Relaxed structures from a DFT study of these cases:
- Ag on Ir's site in Ir (Fm-3m)
- dissolved Ag in Ir (Fm-3m)
- Ag migration by the vacancy mechanism in Ir (Fm-3m)

They can include metastable forms and reference structures, such as a clean host or a free molecule. Learned potentials proposed many of the starting structures, and made any amorphous part.

The perfect supercell (Ir108), relaxed in r2SCAN:
108
Lattice="0 -11.5348 0 -11.5348 0 0 0 0 -11.5348" pbc="T T T"
Ir -7.696 -9.613 -9.612
Ir -3.851 -9.613 -9.612
Ir -0.006 -9.613 -9.612
Ir -9.618 -7.691 -9.612
Ir -5.773 -7.691 -9.612
Ir -1.928 -7.691 -9.612
Ir -7.696 -5.768 -9.612
Ir -3.851 -5.768 -9.612
Ir -0.006 -5.769 -9.612
Ir -9.618 -3.846 -9.612
Ir -5.773 -3.846 -9.612
Ir -1.928 -3.846 -9.612
Ir -7.696 -1.924 -9.612
Ir -3.851 -1.923 -9.612
Ir -0.006 -1.923 -9.612
Ir -9.618 -0.001 -9.612
Ir -5.773 -0.001 -9.612
Ir -1.928 -0.001 -9.612
Ir -9.618 -9.613 -7.69
Ir -5.773 -9.613 -7.689
Ir -1.928 -9.613 -7.689
Ir -7.696 -7.691 -7.69
Ir -3.851 -7.691 -7.69
Ir -0.006 -7.691 -7.69
Ir -9.618 -5.768 -7.69
Ir -5.773 -5.768 -7.689
Ir -1.928 -5.768 -7.69
Ir -7.696 -3.846 -7.689
Ir -3.851 -3.846 -7.69
Ir -0.006 -3.846 -7.69
Ir -9.618 -1.923 -7.69
Ir -5.773 -1.923 -7.689
Ir -1.928 -1.923 -7.69
Ir -7.696 -0.001 -7.689
Ir -3.851 -0.001 -7.69
Ir -0.006 -0.001 -7.69
Ir -7.696 -9.613 -5.767
Ir -3.851 -9.613 -5.767
Ir -0.006 -9.613 -5.767
Ir -9.618 -7.691 -5.767
Ir -5.773 -7.691 -5.767
Ir -1.928 -7.691 -5.767
Ir -7.696 -5.768 -5.767
Ir -3.851 -5.768 -5.767
Ir -0.006 -5.768 -5.767
Ir -9.618 -3.846 -5.767
Ir -5.773 -3.846 -5.767
Ir -1.928 -3.846 -5.767
Ir -7.696 -1.923 -5.767
Ir -3.851 -1.923 -5.767
Ir -0.006 -1.923 -5.767
Ir -9.618 -0.001 -5.767
Ir -5.773 -0.001 -5.767
Ir -1.928 -0.001 -5.767
Ir -9.618 -9.613 -3.845
Ir -5.773 -9.613 -3.845
Ir -1.928 -9.613 -3.845
Ir -7.696 -7.691 -3.845
Ir -3.851 -7.691 -3.845
Ir -0.006 -7.691 -3.845
Ir -9.618 -5.768 -3.845
Ir -5.773 -5.768 -3.845
Ir -1.928 -5.768 -3.845
Ir -7.696 -3.846 -3.845
Ir -3.851 -3.846 -3.845
Ir -0.006 -3.846 -3.845
Ir -9.618 -1.923 -3.845
Ir -5.773 -1.923 -3.845
Ir -1.928 -1.923 -3.845
Ir -7.696 -0.001 -3.845
Ir -3.851 -0.001 -3.845
Ir -0.006 -0.001 -3.845
Ir -7.696 -9.613 -1.922
Ir -3.851 -9.613 -1.922
Ir -0.006 -9.613 -1.922
Ir -9.618 -7.691 -1.922
Ir -5.773 -7.691 -1.922
Ir -1.928 -7.691 -1.922
Ir -7.696 -5.768 -1.922
Ir -3.851 -5.768 -1.922
Ir -0.006 -5.768 -1.922
Ir -9.618 -3.846 -1.922
Ir -5.773 -3.846 -1.922
Ir -1.928 -3.846 -1.922
Ir -7.696 -1.923 -1.922
Ir -3.851 -1.923 -1.922
Ir -0.006 -1.923 -1.922
Ir -9.618 -0.001 -1.922
Ir -5.773 -0.001 -1.922
Ir -1.928 -0.001 -1.922
Ir -9.618 -9.613 0
Ir -5.773 -9.613 0
Ir -1.928 -9.613 0
Ir -7.696 -7.691 0
Ir -3.851 -7.691 0
Ir -0.006 -7.691 0
Ir -9.618 -5.768 0
Ir -5.773 -5.768 0
Ir -1.928 -5.768 0
Ir -7.696 -3.846 0
Ir -3.851 -3.846 0
Ir -0.006 -3.846 0
Ir -9.618 -1.923 0
Ir -5.773 -1.923 0
Ir -1.928 -1.923 0
Ir -7.696 -0.001 0
Ir -3.851 -0.001 0
Ir -0.006 -0.001 0
